Relaxed structures: Nb2Au

Films of Nb2Au with (100) faces were cut to different thicknesses. Each has the bulk's composition, and bare surfaces. The in-plane lattice was held at the bulk's, and all atoms relaxed.

Nb2Au (P4/nmm), relaxed in r2SCAN+rVV10:
{"group": "P4/nmm", "origin": 2, "cell": {"a": 3.367, "c": 9.335}, "sites": [["Au", "2c", 0.25, 0.25, 0.5837], ["Nb", "2c", 0.25, 0.25, 0.257], ["Nb", "2c", 0.25, 0.25, 0.9152]]}

The (100) surface of Nb2Au (P4/nmm), 5.0 Å film, relaxed in r2SCAN:
9
Lattice="3.3777 0 0 0 9.3697 0 0 0 16.3501" pbc="T T F"
Au 0 5.582 6.375
Nb 0 8.476 6.734
Nb 0 2.367 6.922
Nb 1.689 0.655 8.175
Au 1.689 4.156 8.175
Nb 1.689 6.897 8.175
Nb 0 2.367 9.428
Nb 0 8.476 9.616
Au 0 5.582 9.976

The (100) surface of Nb2Au (P4/nmm), 5.0 Å film, relaxed in PBEsol:
9
Lattice="3.3502 0 0 0 9.2853 0 0 0 16.3501" pbc="T T F"
Au 0 5.523 6.399
Nb 0 8.407 6.737
Nb 0 2.348 6.92
Nb 1.675 0.647 8.175
Au 1.675 4.116 8.175
Nb 1.675 6.837 8.175
Nb 0 2.348 9.43
Nb 0 8.407 9.613
Au 0 5.523 9.951

The (100) surface of Nb2Au (P4/nmm), 5.0 Å film, relaxed in r2SCAN+rVV10:
9
Lattice="3.3668 0 0 0 9.3364 0 0 0 16.3501" pbc="T T F"
Au 0 5.555 6.381
Nb 0 8.449 6.731
Nb 0 2.362 6.916
Nb 1.683 0.656 8.175
Au 1.683 4.141 8.175
Nb 1.683 6.871 8.175
Nb 0 2.362 9.435
Nb 0 8.449 9.619
Au 0 5.555 9.969

The (100) surface of Nb2Au (P4/nmm), 6.7 Å film, relaxed in r2SCAN:
12
Lattice="3.3777 0 0 0 9.3697 0 0 0 18.0252" pbc="T T F"
Au 0 5.424 6.453
Nb 0 8.464 6.605
Nb 0 2.034 6.703
Nb 1.689 6.931 8.031
Au 1.689 3.842 8.104
Nb 1.689 0.764 8.243
Nb 0 8.606 9.782
Au 0 5.527 9.921
Nb 0 2.438 9.995
Nb 1.689 7.335 11.322
Nb 1.689 0.906 11.421
Au 1.689 3.945 11.572

The (100) surface of Nb2Au (P4/nmm), 6.7 Å film, relaxed in PBEsol:
12
Lattice="3.3502 0 0 0 9.2853 0 0 0 18.0252" pbc="T T F"
Au 0 5.373 6.477
Nb 0 8.414 6.622
Nb 0 2.033 6.713
Nb 1.675 6.868 8.041
Au 1.675 3.818 8.122
Nb 1.675 0.765 8.254
Nb 0 8.52 9.771
Au 0 5.467 9.903
Nb 0 2.418 9.984
Nb 1.675 7.252 11.312
Nb 1.675 0.871 11.403
Au 1.675 3.912 11.549

The (100) surface of Nb2Au (P4/nmm), 6.7 Å film, relaxed in r2SCAN+rVV10:
12
Lattice="3.3668 0 0 0 9.3364 0 0 0 18.0252" pbc="T T F"
Au 0 5.389 6.464
Nb 0 8.435 6.597
Nb 0 2.04 6.7
Nb 1.683 6.903 8.029
Au 1.683 3.831 8.12
Nb 1.683 0.764 8.246
Nb 0 8.572 9.78
Au 0 5.505 9.905
Nb 0 2.433 9.996
Nb 1.683 7.297 11.325
Nb 1.683 0.902 11.428
Au 1.683 3.948 11.562

The (100) surface of Nb2Au (P4/nmm), 8.4 Å film, relaxed in r2SCAN:
15
Lattice="3.3777 0 0 0 9.3697 0 0 0 19.7003" pbc="T T F"
Au 0 5.531 6.397
Nb 0 2.146 6.741
Nb 0 8.557 6.687
Nb 1.689 6.968 8.04
Au 1.689 3.977 8.065
Nb 1.689 0.802 8.247
Nb 0 2.556 9.85
Au 0 5.56 9.85
Nb 0 8.589 9.85
Nb 1.689 0.802 11.453
Au 1.689 3.977 11.636
Nb 1.689 6.968 11.661
Nb 0 2.146 12.959
Nb 0 8.557 13.014
Au 0 5.531 13.303

The (100) surface of Nb2Au (P4/nmm), 8.4 Å film, relaxed in PBEsol:
15
Lattice="3.3502 0 0 0 9.2853 0 0 0 19.7003" pbc="T T F"
Au 0 5.469 6.43
Nb 0 8.488 6.71
Nb 0 2.147 6.752
Au 1.675 3.942 8.086
Nb 1.675 6.9 8.058
Nb 1.675 0.795 8.254
Nb 0 2.526 9.85
Au 0 5.498 9.85
Nb 0 8.509 9.85
Nb 1.675 0.795 11.446
Au 1.675 3.942 11.614
Nb 1.675 6.9 11.642
Nb 0 2.147 12.948
Nb 0 8.488 12.99
Au 0 5.469 13.27

The (100) surface of Nb2Au (P4/nmm), 8.4 Å film, relaxed in r2SCAN+rVV10:
15
Lattice="3.3668 0 0 0 9.3364 0 0 0 19.7003" pbc="T T F"
Au 0 5.498 6.413
Nb 0 2.153 6.732
Nb 0 8.528 6.687
Nb 1.683 6.94 8.048
Au 1.683 3.963 8.08
Nb 1.683 0.804 8.244
Nb 0 2.543 9.85
Au 0 5.536 9.85
Nb 0 8.56 9.85
Nb 1.683 0.804 11.456
Au 1.683 3.963 11.62
Nb 1.683 6.94 11.653
Nb 0 2.153 12.969
Nb 0 8.528 13.013
Au 0 5.498 13.287

The (100) surface of Nb2Au (P4/nmm), 10.1 Å film, relaxed in r2SCAN:
18
Lattice="3.3777 0 0 0 9.3697 0 0 0 21.3754" pbc="T T F"
Au 0 5.413 6.382
Nb 0 8.458 6.632
Nb 0 1.933 6.685
Au 1.689 3.804 8.01
Nb 1.689 6.878 8.004
Nb 1.689 0.672 8.292
Au 0 5.431 9.793
Nb 0 2.451 9.866
Nb 0 8.487 9.856
Nb 1.689 0.882 11.52
Nb 1.689 6.919 11.51
Au 1.689 3.938 11.583
Nb 0 8.698 13.084
Nb 0 2.492 13.371
Au 0 5.566 13.365
Nb 1.689 0.912 14.744
Nb 1.689 7.437 14.69
Au 1.689 3.957 14.993

The (100) surface of Nb2Au (P4/nmm), 10.1 Å film, relaxed in PBEsol:
18
Lattice="3.3502 0 0 0 9.2853 0 0 0 21.3754" pbc="T T F"
Au 0 5.375 6.42
Nb 0 1.961 6.709
Nb 0 8.415 6.67
Au 1.675 3.796 8.038
Nb 1.675 6.822 8.034
Nb 1.675 0.69 8.306
Au 0 5.383 9.8
Nb 0 2.43 9.868
Nb 0 8.423 9.851
Nb 1.675 0.862 11.525
Nb 1.675 6.855 11.507
Au 1.675 3.903 11.575
Nb 0 8.596 13.07
Nb 0 2.463 13.342
Au 0 5.489 13.337
Nb 1.675 0.87 14.705
Nb 1.675 7.324 14.666
Au 1.675 3.91 14.955

The (100) surface of Nb2Au (P4/nmm), 10.1 Å film, relaxed in r2SCAN+rVV10:
18
Lattice="3.3668 0 0 0 9.3364 0 0 0 21.3754" pbc="T T F"
Au 0 5.385 6.4
Nb 0 8.435 6.636
Nb 0 1.953 6.685
Au 1.683 3.802 8.033
Nb 1.683 6.853 8.015
Nb 1.683 0.681 8.29
Au 0 5.411 9.798
Nb 0 2.443 9.868
Nb 0 8.463 9.852
Nb 1.683 0.874 11.523
Nb 1.683 6.894 11.507
Au 1.683 3.925 11.578
Nb 0 8.656 13.085
Au 0 5.534 13.342
Nb 0 2.483 13.36
Nb 1.683 0.901 14.739
Nb 1.683 7.383 14.69
Au 1.683 3.952 14.975
